Relaxed crystal structures

MgZr5Al3 (P63/mcm), relaxed in r2SCAN:
{"group": "P6_3/mcm", "cell": {"a": 8.473, "c": 5.863}, "sites": [["Mg", "2b", 0, 0, 0], ["Zr", "4d", "1/3", "2/3", 0], ["Zr", "6g", 0.3179, 0, 0.25], ["Al", "6g", 0.6501, 0, 0.25]]}

Mg3PtAl3Ge2 (P-62m), relaxed in r2SCAN:
{"group": "P-62m", "cell": {"a": 6.752, "c": 3.987}, "sites": [["Mg", "3f", 0.4018, 0, 0], ["Pt", "1a", 0, 0, 0], ["Al", "3g", 0.756, 0, 0.5], ["Ge", "2d", "1/3", "2/3", 0.5]]}

Mg3AuAl3Ge2 (P-62m), relaxed in r2SCAN:
{"group": "P-62m", "cell": {"a": 6.725, "c": 4.113}, "sites": [["Mg", "3f", 0.4085, 0, 0], ["Au", "1a", 0, 0, 0], ["Al", "3g", 0.7531, 0, 0.5], ["Ge", "2d", "1/3", "2/3", 0.5]]}

LaMg4Al2 (Cmmm), relaxed in r2SCAN:
{"group": "Cmmm", "cell": {"a": 4.498, "b": 16.435, "c": 4.499}, "sites": [["La", "2a", 0, 0, 0], ["Mg", "4i", 0, 0.3185, 0], ["Mg", "4j", 0, 0.1809, 0.5], ["Al", "4j", 0, 0.4229, 0.5]]}

LiMgPd2Al2 (P-3m1), relaxed in r2SCAN:
{"group": "P-3m1", "cell": {"a": 4.372, "c": 5.298}, "sites": [["Li", "1a", 0, 0, 0], ["Mg", "1b", 0, 0, 0.5], ["Pd", "2d", "1/3", "2/3", 0.318], ["Al", "2d", "1/3", "2/3", 0.8306]]}

LiMgPd2Al2 (Pmc21), relaxed in r2SCAN:
{"group": "Pmc2_1", "cell": {"a": 4.319, "b": 7.809, "c": 5.381}, "sites": [["Li", "2a", 0, 0.4823, 0.03], ["Mg", "2b", 0.5, 0.0157, 0.9706], ["Al", "2a", 0, 0.8134, 0.1856], ["Al", "2b", 0.5, 0.6654, 0.8106], ["Pd", "2a", 0, 0.8418, 0.707], ["Pd", "2b", 0.5, 0.6611, 0.2973]]}

MgPdAl (Pnma), relaxed in r2SCAN:
{"group": "Pnma", "cell": {"a": 6.017, "b": 4.15, "c": 7.987}, "sites": [["Mg", "4c", 0.0456, 0.25, 0.6682], ["Al", "4c", 0.1485, 0.25, 0.0397], ["Pd", "4c", 0.7615, 0.25, 0.15]]}

La2MgAl7 (P-4m2), relaxed in r2SCAN:
{"group": "P-4m2", "cell": {"a": 4.384, "c": 11.359}, "sites": [["La", "2g", 0, 0.5, 0.2587], ["Mg", "1a", 0, 0, 0], ["Al", "1b", 0.5, 0.5, 0], ["Al", "1c", 0.5, 0.5, 0.5], ["Al", "1d", 0, 0, 0.5], ["Al", "2g", 0, 0.5, 0.6327], ["Al", "2g", 0, 0.5, 0.8575]]}
